Relaxed point defects in LaAuBi2 (P4/nmm)

Each is one defect in a periodic cell, named by the atoms that it adds and removes. Nearby atoms may have rearranged, and its site needn't be the most stable one. Unless it was free, the lattice is the bulk crystal's, which may come from another functional.

One Bi vacancy (Au12Bi23La12), relaxed in r2SCAN:
47
Lattice="-4.6962 9.3925 0 0 -4.6962 -10.2234 -14.0887 -9.3925 -20.4469" pbc="T T T"
Bi -15.278 -10.512 -28.994
La -12.922 -12.943 -28.241
Bi -12.939 -10.595 -25.506
Bi -15.272 -8.219 -25.542
Bi -15.295 -3.552 -25.512
La -15.195 -5.932 -22.815
La -15.212 -1.14 -22.841
Bi -12.891 -8.301 -22.184
Bi -12.97 -3.526 -22.151
Au -15.618 -3.519 -20.714
Au -17.623 -1.536 -20.714
Au -10.546 -8.019 -20.42
Au -12.758 -5.882 -20.387
Au -12.753 -1.139 -20.402
Au -10.591 -3.549 -20.347
Bi -15.285 -1.161 -18.844
Bi -10.576 -5.841 -18.392
Bi -10.55 -1.209 -18.431
La -8.227 -8.221 -17.993
La -12.976 -3.5 -18.002
La -8.159 -3.538 -18.02
Bi -8.186 -5.859 -15.31
Bi -10.569 -3.512 -15.331
Bi -5.86 -3.537 -15.332
Bi -12.942 -1.18 -15.313
Bi -8.21 -1.158 -15.328
Bi -10.554 1.192 -15.347
La -10.586 -1.136 -12.667
La -5.924 -1.221 -12.615
La -10.539 3.482 -12.636
Bi -8.221 -3.523 -12.082
Bi -3.548 -3.438 -11.947
Bi -8.17 1.168 -11.894
Au -3.513 -0.81 -10.474
Au -5.513 1.171 -10.483
Au -5.908 -3.7 -10.182
Au -1.17 -3.53 -10.195
Au -8.394 -1.221 -10.174
Au -8.336 3.55 -10.156
Bi -5.85 -1.178 -8.604
Bi -5.838 3.473 -8.532
La -3.507 -3.475 -7.81
La -3.512 1.187 -7.779
Bi -3.524 -1.176 -5.098
Bi -3.508 3.546 -5.055
Bi -5.854 5.878 -5.087
La -5.947 8.262 -2.379
